Relaxed structures from a DFT study of Ga on Nb's site in Nb (Im-3m)

They can include metastable forms and reference structures, such as a clean host or a free molecule. Learned potentials proposed many of the starting structures, and made any amorphous part.

A periodic cell (GaNb127), relaxed in PBEsol:
128
Lattice="0 13.0859 0 13.0859 0 0 0 0 -13.0859" pbc="T T T"
Nb 0 0.006 -13.055
Nb 6.544 3.259 -13.081
Nb 3.263 6.547 -13.074
Nb 9.83 6.545 -13.074
Nb 0.005 6.55 -13.078
Nb 0.002 9.824 -13.081
Nb 6.545 9.826 -13.071
Nb 1.642 1.642 -11.459
Nb 4.891 1.629 -11.452
Nb 8.204 1.628 -11.454
Nb 11.451 1.641 -11.459
Nb 4.915 4.906 -11.452
Nb 8.181 4.906 -11.454
Nb 1.643 11.449 -11.457
Nb 11.451 11.446 -11.455
Nb 1.638 4.89 -11.448
Nb 11.459 4.888 -11.449
Nb 1.639 8.201 -11.443
Nb 4.915 8.174 -11.448
Nb 8.182 8.171 -11.445
Nb 11.46 8.199 -11.441
Nb 8.203 11.449 -11.445
Nb 4.89 11.453 -11.447
Ga 0.002 0.001 -9.819
Nb 0.004 3.233 -9.818
Nb 3.274 3.266 -9.82
Nb 6.551 3.259 -9.82
Nb 9.822 3.265 -9.821
Nb 0.007 6.542 -9.813
Nb 3.276 6.541 -9.815
Nb 6.549 6.536 -9.814
Nb 9.823 6.538 -9.813
Nb 0.006 9.85 -9.812
Nb 3.273 9.815 -9.815
Nb 6.548 9.81 -9.811
Nb 9.822 9.809 -9.81
Nb 3.24 13.084 -9.82
Nb 6.55 13.077 -9.82
Nb 9.857 13.081 -9.818
Nb 1.646 1.64 -8.181
Nb 4.892 1.625 -8.191
Nb 8.201 1.623 -8.191
Nb 11.451 1.639 -8.18
Nb 1.636 4.886 -8.184
Nb 4.914 4.904 -8.182
Nb 8.182 4.902 -8.184
Nb 11.458 4.883 -8.185
Nb 1.636 8.199 -8.181
Nb 4.913 8.172 -8.177
Nb 8.18 8.169 -8.175
Nb 11.458 8.195 -8.179
Nb 1.64 11.449 -8.178
Nb 4.889 11.448 -8.184
Nb 8.203 11.446 -8.184
Nb 11.452 11.445 -8.175
Nb 0.002 0.002 -6.584
Nb 3.269 0 -6.551
Nb 6.544 3.254 -6.562
Nb 3.261 6.544 -6.555
Nb 9.828 6.538 -6.555
Nb 6.542 9.821 -6.552
Nb 6.541 13.08 -6.553
Nb 0.002 3.272 -6.548
Nb 3.294 3.292 -6.529
Nb 9.796 3.287 -6.53
Nb 0 6.546 -6.546
Nb 6.544 6.537 -6.541
Nb 0 9.818 -6.541
Nb 3.289 9.795 -6.522
Nb 9.794 9.792 -6.521
Nb 9.817 13.084 -6.55
Nb 1.629 1.636 -4.934
Nb 4.906 1.635 -4.912
Nb 8.174 1.633 -4.913
Nb 11.453 1.633 -4.934
Nb 1.633 4.916 -4.908
Nb 4.901 4.903 -4.915
Nb 8.182 4.9 -4.915
Nb 11.45 4.912 -4.906
Nb 1.631 8.182 -4.903
Nb 4.9 8.181 -4.908
Nb 8.179 8.179 -4.909
Nb 11.446 8.179 -4.901
Nb 8.169 11.449 -4.906
Nb 1.627 11.459 -4.928
Nb 4.904 11.45 -4.906
Nb 11.449 11.455 -4.927
Nb 3.262 0.006 -3.277
Nb 6.536 0.001 -3.276
Nb 9.811 0.001 -3.276
Nb 13.08 0.005 -3.275
Nb 3.254 3.265 -3.277
Nb 6.54 3.273 -3.279
Nb 9.823 3.261 -3.277
Nb 13.081 3.274 -3.275
Nb 3.269 6.548 -3.272
Nb 6.54 6.543 -3.271
Nb 9.81 6.544 -3.272
Nb 13.082 6.551 -3.269
Nb 3.253 9.832 -3.269
Nb 6.537 9.812 -3.268
Nb 9.818 9.829 -3.269
Nb 13.079 9.827 -3.268
Nb 1.629 1.64 -1.622
Nb 4.905 1.639 -1.644
Nb 8.173 1.637 -1.645
Nb 11.451 1.637 -1.622
Nb 1.633 4.918 -1.64
Nb 4.902 4.906 -1.636
Nb 8.182 4.905 -1.636
Nb 11.449 4.915 -1.64
Nb 1.633 8.186 -1.634
Nb 4.901 8.186 -1.629
Nb 8.182 8.184 -1.629
Nb 11.45 8.184 -1.634
Nb 1.627 11.464 -1.617
Nb 4.905 11.456 -1.64
Nb 8.171 11.453 -1.639
Nb 11.449 11.46 -1.617
Nb 3.269 0.006 -0.003
Nb 6.542 0 -0.001
Nb 9.816 0.002 -0.004
Nb 0.001 3.276 -0.004
Nb 3.292 3.296 -0.025
Nb 9.797 3.293 -0.026
Nb 6.545 6.543 -0.001
Nb 3.293 9.8 -0.019
Nb 9.795 9.796 -0.016
